Relaxed structures from a DFT study of C on O's site next to interstitial H in HfO2 (P21/c)

They can include metastable forms and reference structures, such as a clean host or a free molecule. Learned potentials proposed many of the starting structures, and made any amorphous part.

A periodic cell (CHHf48O95, charge +3), relaxed in r2SCAN:
145
Lattice="-4.2421 10.3633 -5.2226 4.2421 10.3633 5.2226 11.0983 -5.1817 -5.2226" pbc="T T T"
Hf 7.794 7.564 -8.971
O 6.233 6.502 -8.011
O 6.7 3.926 -7.768
O 6.694 9.175 -7.737
H 4.75 5.109 -7.252
O 8.471 1.742 -7.027
O 8.494 6.918 -7.033
O 3.498 6.684 -6.934
Hf -0.043 8.019 -6.75
Hf 5.182 8.122 -6.825
Hf 7.353 5.394 -6.394
C 4.284 5.607 -6.417
Hf 7.361 0.198 -6.307
Hf 2.195 10.574 -6.312
Hf 7.351 10.624 -6.297
Hf 1.961 5.376 -6.21
O -1.172 9.536 -6.061
O 9.049 -0.873 -6.021
O 8.994 4.316 -6.043
O 3.926 9.479 -6.047
O 9.036 9.5 -6.019
O 5.325 6.261 -5.646
O 10.861 -3.86 -5.364
O 5.768 1.278 -5.344
O 10.843 1.334 -5.327
O 0.553 6.546 -5.303
O 10.802 6.512 -5.326
O 0.633 11.701 -5.337
O 5.745 11.663 -5.332
O 10.855 11.694 -5.338
O 5.964 3.82 -5.187
O 6.227 8.882 -5.124
O 1.123 9.032 -5.108
O 7.823 6.038 -4.47
O 8.059 0.876 -4.407
O -2.174 11.216 -4.422
O 2.945 11.209 -4.409
O 8.046 11.214 -4.355
O 2.817 5.969 -4.323
Hf 9.811 10.149 -4.16
Hf 9.802 15.342 -4.188
Hf 9.79 -0.182 -4.148
Hf 9.719 4.977 -4.132
Hf 4.656 10.137 -4.136
Hf -0.444 10.158 -4.138
Hf 4.594 4.981 -4.009
Hf 6.841 2.369 -3.708
Hf 11.982 2.385 -3.704
Hf 11.968 7.539 -3.699
Hf 1.737 7.58 -3.658
Hf 1.762 12.737 -3.705
Hf 6.873 12.756 -3.678
Hf 12.029 12.754 -3.735
Hf 6.953 7.642 -3.566
O 3.482 3.409 -3.494
O 8.572 -1.718 -3.396
O 8.53 3.491 -3.429
O -1.605 8.626 -3.445
O 3.49 8.617 -3.429
O 8.652 8.633 -3.401
O -1.601 13.825 -3.432
O 3.509 13.782 -3.432
O 8.607 13.824 -3.39
O 5.321 6.458 -2.763
O 5.291 1.245 -2.729
O 10.409 1.287 -2.723
O 0.167 6.432 -2.697
O 10.368 6.441 -2.721
O 0.187 11.619 -2.722
O 5.331 11.616 -2.712
O 10.421 11.629 -2.724
O 5.352 16.816 -2.672
O 5.833 -1.284 -2.497
O 0.669 3.912 -2.499
O 5.773 3.93 -2.496
O 10.868 3.939 -2.506
O 0.673 9.106 -2.482
O 5.801 9.128 -2.494
O 10.931 9.125 -2.504
O 0.703 14.292 -2.508
O 5.797 14.304 -2.463
O 7.596 1.727 -1.816
O 12.725 1.743 -1.789
O 2.483 1.751 -1.792
O 2.484 6.934 -1.769
O 12.694 6.904 -1.788
O 2.481 12.09 -1.792
O 2.489 17.295 -1.789
O 7.63 6.937 -1.734
O 7.584 12.24 -1.675
Hf 9.437 13.023 -1.607
Hf -0.895 2.784 -1.525
Hf 4.219 2.789 -1.515
Hf 9.323 2.793 -1.527
Hf -0.89 7.977 -1.519
Hf 4.206 8.004 -1.514
Hf 9.383 8 -1.495
Hf 4.194 13.135 -1.525
Hf -0.872 13.179 -1.533
Hf 1.329 0.21 -1.114
Hf 1.327 5.39 -1.087
Hf 6.45 5.384 -1.065
Hf 11.547 5.377 -1.086
Hf 1.302 10.581 -1.075
Hf 6.442 10.591 -1.062
Hf 1.341 15.755 -1.105
O 3.071 4.338 -0.851
O 8.172 4.322 -0.8
O 13.273 4.31 -0.811
O 3.035 9.509 -0.815
O 8.197 9.548 -0.843
O 3.086 14.703 -0.819
O 4.882 6.524 -0.127
O 9.985 6.506 -0.087
O 4.862 11.701 -0.103
O 0.249 3.844 0.104
O 5.367 3.845 0.105
O 10.471 3.825 0.13
O 0.185 9.04 0.128
O 5.362 9.039 0.096
O 10.495 8.996 0.109
O 0.26 14.198 0.097
O 5.354 14.203 0.127
O 0.265 19.386 0.075
O 2.053 6.037 0.819
O 7.172 6.015 0.844
O 12.3 6.048 0.836
O 2.04 11.219 0.815
O 2.042 16.376 0.829
O 7.156 11.18 0.852
Hf 3.794 4.98 1.076
Hf 8.894 4.952 1.101
Hf 3.774 10.143 1.082
Hf 8.895 10.144 1.086
Hf 3.742 15.312 1.136
Hf 6.004 7.56 1.512
Hf 11.091 7.555 1.475
Hf 5.98 12.712 1.536
O 2.605 8.637 1.798
O 7.759 8.603 1.772
O 2.598 13.792 1.802
O 4.432 6.44 2.49
O 4.416 11.606 2.497
O 4.933 9.104 2.698
Hf 3.373 7.986 3.682

A periodic cell (CHHf48O95, charge +1), relaxed in r2SCAN:
145
Lattice="-4.2421 10.3633 -5.2226 4.2421 10.3633 5.2226 11.0983 -5.1817 -5.2226" pbc="T T T"
Hf 7.695 7.603 -8.981
O 6.271 6.416 -7.941
O 6.62 3.864 -7.761
O 6.701 9.089 -7.704
O 8.478 1.719 -7.028
O 3.4 6.889 -7.028
Hf 5.048 2.766 -6.755
Hf -0.018 8.003 -6.737
Hf 5.098 7.99 -6.727
Hf 7.301 0.209 -6.315
Hf 7.188 5.254 -6.338
Hf 2.199 5.399 -6.313
Hf 2.189 10.583 -6.308
Hf 7.334 10.617 -6.314
O 9.015 4.312 -6.06
O 9.138 9.668 -6.096
O 9.034 -0.857 -6.031
O 3.922 4.306 -6.025
C 8.379 7.051 -6.029
O -1.197 9.513 -6.008
O 3.906 9.489 -6.038
H 7.714 7.897 -5.904
O 10.846 -3.834 -5.341
O 5.731 1.331 -5.332
O 10.857 1.33 -5.34
O 0.629 6.521 -5.339
O 5.712 6.487 -5.291
O 10.944 6.496 -5.315
O 0.611 11.696 -5.318
O 5.726 11.725 -5.339
O 10.875 11.722 -5.325
O 6.215 3.841 -5.084
O 1.117 9.036 -5.105
O 6.194 9.076 -5.105
O 8.252 6.292 -4.707
O 8.053 0.883 -4.412
O 2.921 6.044 -4.402
O 2.927 11.24 -4.419
O 8.033 11.237 -4.41
O -2.218 11.219 -4.315
Hf 9.84 4.939 -4.169
Hf 9.757 15.311 -4.154
Hf 9.756 -0.199 -4.133
Hf 4.628 4.966 -4.11
Hf -0.461 10.161 -4.112
Hf 4.635 10.161 -4.132
Hf 9.763 10.17 -4.145
Hf 6.863 2.369 -3.684
Hf 12.004 2.369 -3.697
Hf 12.014 7.544 -3.689
Hf 1.755 7.566 -3.7
Hf 6.843 7.606 -3.709
Hf 6.844 12.741 -3.711
Hf 11.992 12.725 -3.708
Hf 1.762 12.753 -3.694
O 8.625 -1.736 -3.412
O 3.464 3.457 -3.394
O 8.546 3.56 -3.422
O -1.626 8.623 -3.43
O 3.484 8.636 -3.414
O 8.572 8.679 -3.43
O 3.489 13.829 -3.418
O 8.567 13.817 -3.432
O -1.661 13.726 -3.309
O 5.297 1.253 -2.715
O 10.411 1.257 -2.728
O 0.193 6.444 -2.726
O 5.3 6.443 -2.711
O 10.422 6.422 -2.742
O 0.181 11.641 -2.693
O 5.289 11.608 -2.719
O 10.407 11.604 -2.722
O 5.315 16.808 -2.724
O 5.802 -1.258 -2.497
O 0.686 3.933 -2.49
O 5.778 3.925 -2.486
O 10.908 3.922 -2.518
O 0.682 9.116 -2.498
O 5.809 9.085 -2.503
O 10.905 9.091 -2.5
O 0.729 14.333 -2.522
O 5.798 14.289 -2.499
O 7.668 6.809 -1.933
O 2.492 1.72 -1.774
O 7.623 1.725 -1.815
O 12.697 1.796 -1.783
O 2.5 6.901 -1.783
O 12.725 6.915 -1.794
O 2.507 12.098 -1.798
O 7.597 12.065 -1.812
O 2.509 17.273 -1.803
Hf -0.897 2.812 -1.535
Hf 4.213 2.801 -1.505
Hf 9.331 2.827 -1.527
Hf -0.899 7.978 -1.539
Hf 4.224 7.972 -1.513
Hf 9.339 7.982 -1.548
Hf 4.231 13.176 -1.517
Hf -0.798 13.184 -1.425
Hf 1.321 0.21 -1.07
Hf 1.329 5.401 -1.085
Hf 6.432 5.392 -1.087
Hf 11.548 5.401 -1.094
Hf 1.367 10.577 -1.094
Hf 6.431 10.565 -1.081
Hf 1.342 15.779 -1.088
O 3.018 4.278 -0.751
O 8.142 4.296 -0.788
O 13.284 4.336 -0.824
O 3.073 9.497 -0.814
O 8.143 9.452 -0.799
O 3.06 14.686 -0.811
O 4.85 6.49 -0.095
O 9.984 6.524 -0.123
O 4.872 11.69 -0.108
O 0.237 3.841 0.111
O 5.349 3.843 0.116
O 10.471 3.865 0.101
O 0.246 9.021 0.107
O 5.371 9.01 0.11
O 10.478 9.032 0.114
O 0.271 14.208 0.125
O 5.368 14.204 0.115
O 0.244 19.4 0.11
O 7.201 6.088 0.775
O 12.299 6.054 0.807
O 2.097 11.212 0.828
O 7.185 11.232 0.806
O 2.076 16.402 0.815
O 2.042 5.999 0.856
Hf 3.77 4.933 1.129
Hf 8.9 4.973 1.087
Hf 3.806 10.144 1.096
Hf 8.898 10.134 1.091
Hf 3.801 15.331 1.086
Hf 6 7.552 1.527
Hf 11.122 7.558 1.522
Hf 6 12.729 1.533
O 2.632 8.618 1.781
O 7.716 8.652 1.823
O 2.627 13.816 1.796
O 4.421 6.45 2.506
O 4.433 11.62 2.507
O 4.933 9.116 2.731
Hf 3.361 7.993 3.697

A periodic cell (CHHf48O95, charge -1), relaxed in r2SCAN:
145
Lattice="-4.2421 10.3633 -5.2226 4.2421 10.3633 5.2226 11.0983 -5.1817 -5.2226" pbc="T T T"
Hf 7.739 7.557 -8.918
H 7.667 4.462 -8.144
O 6.141 6.541 -7.959
C 6.755 3.968 -7.763
O 6.67 9.139 -7.727
O 8.535 1.653 -7.059
O 3.361 6.926 -7.007
O 8.48 6.916 -7.014
Hf 5.17 2.873 -6.791
Hf -0.015 7.988 -6.749
Hf 5.098 8 -6.75
Hf 7.311 0.219 -6.319
Hf 2.207 5.395 -6.308
Hf 2.195 10.583 -6.308
Hf 7.311 10.59 -6.313
Hf 7.279 5.436 -6.248
O -1.174 9.518 -6.057
O 9.027 -0.888 -6.021
O 3.918 4.324 -6.018
O 9.051 4.331 -6.015
O 3.919 9.518 -6.033
O 9.03 9.496 -6.042
O 10.865 -3.847 -5.343
O 10.852 1.338 -5.339
O 5.758 1.354 -5.342
O 0.621 6.516 -5.338
O 5.712 6.542 -5.303
O 10.85 6.515 -5.327
O 0.622 11.699 -5.329
O 5.735 11.698 -5.336
O 10.841 11.682 -5.348
O 1.122 9.025 -5.111
O 6.235 9.035 -5.112
O 6.213 3.873 -5.042
O 8.057 0.88 -4.42
O 2.918 6.04 -4.397
O -2.19 11.202 -4.397
O 2.926 11.219 -4.399
O 8.053 11.227 -4.417
O 8.047 6.045 -4.337
Hf 9.77 -0.212 -4.135
Hf 4.643 4.961 -4.115
Hf 9.774 4.959 -4.125
Hf -0.457 10.135 -4.137
Hf 4.659 10.15 -4.137
Hf 9.77 10.13 -4.138
Hf 9.785 15.332 -4.144
Hf 6.868 2.379 -3.699
Hf 11.986 2.376 -3.704
Hf 11.99 7.549 -3.695
Hf 1.757 7.556 -3.696
Hf 6.864 7.566 -3.68
Hf 1.757 12.734 -3.693
Hf 6.886 12.737 -3.689
Hf 11.954 12.706 -3.73
O -1.596 8.585 -3.466
O 8.576 -1.694 -3.41
O 8.599 3.449 -3.417
O 3.476 3.453 -3.409
O 3.491 8.629 -3.428
O 8.596 8.632 -3.418
O -1.624 13.811 -3.427
O 3.487 13.803 -3.435
O 8.543 13.857 -3.429
O 5.297 1.262 -2.724
O 10.409 1.271 -2.726
O 0.204 6.425 -2.726
O 5.297 6.439 -2.707
O 10.418 6.435 -2.712
O 0.183 11.61 -2.72
O 5.295 11.62 -2.724
O 10.411 11.569 -2.735
O 5.3 16.803 -2.723
O 5.79 -1.245 -2.497
O 0.684 3.919 -2.493
O 5.784 3.927 -2.471
O 10.91 3.925 -2.497
O 0.68 9.105 -2.497
O 5.799 9.118 -2.503
O 10.918 9.085 -2.497
O 0.681 14.283 -2.497
O 5.785 14.293 -2.496
O 2.495 1.734 -1.791
O 7.605 1.734 -1.79
O 12.728 1.726 -1.807
O 2.5 6.917 -1.789
O 7.593 6.935 -1.764
O 12.735 6.897 -1.799
O 2.491 12.093 -1.792
O 7.627 12.092 -1.812
O 2.493 17.287 -1.794
Hf -0.889 2.804 -1.521
Hf 4.219 2.808 -1.512
Hf 9.335 2.809 -1.52
Hf -0.914 7.989 -1.533
Hf 4.228 7.994 -1.523
Hf 9.339 7.987 -1.516
Hf -0.895 13.165 -1.522
Hf 4.226 13.164 -1.528
Hf 1.325 0.204 -1.1
Hf 1.323 5.402 -1.089
Hf 6.436 5.4 -1.079
Hf 11.553 5.396 -1.077
Hf 1.318 10.575 -1.084
Hf 6.462 10.602 -1.099
Hf 1.335 15.754 -1.091
O 3.051 4.326 -0.811
O 8.161 4.328 -0.816
O 13.262 4.3 -0.823
O 3.053 9.508 -0.825
O 8.176 9.514 -0.818
O 3.063 14.679 -0.835
O 4.863 6.519 -0.106
O 9.965 6.518 -0.109
O 4.872 11.697 -0.115
O 0.267 19.371 0.017
O 0.247 3.848 0.114
O 5.355 3.846 0.124
O 10.461 3.847 0.11
O 0.261 9.027 0.117
O 5.366 9.024 0.095
O 10.473 9.029 0.114
O 0.246 14.199 0.11
O 5.362 14.203 0.113
O 2.059 6.04 0.816
O 7.167 6.027 0.831
O 12.271 6.056 0.818
O 2.065 11.219 0.813
O 7.178 11.226 0.816
O 2.066 16.349 0.797
Hf 3.785 4.965 1.093
Hf 8.902 4.962 1.092
Hf 3.796 10.146 1.073
Hf 8.908 10.157 1.081
Hf 3.791 15.324 1.084
Hf 6.007 7.56 1.515
Hf 11.116 7.559 1.528
Hf 6.002 12.737 1.527
O 2.62 8.631 1.783
O 7.739 8.629 1.782
O 2.625 13.8 1.794
O 4.436 6.435 2.494
O 4.433 11.613 2.493
O 4.936 9.111 2.683
Hf 3.359 7.99 3.68
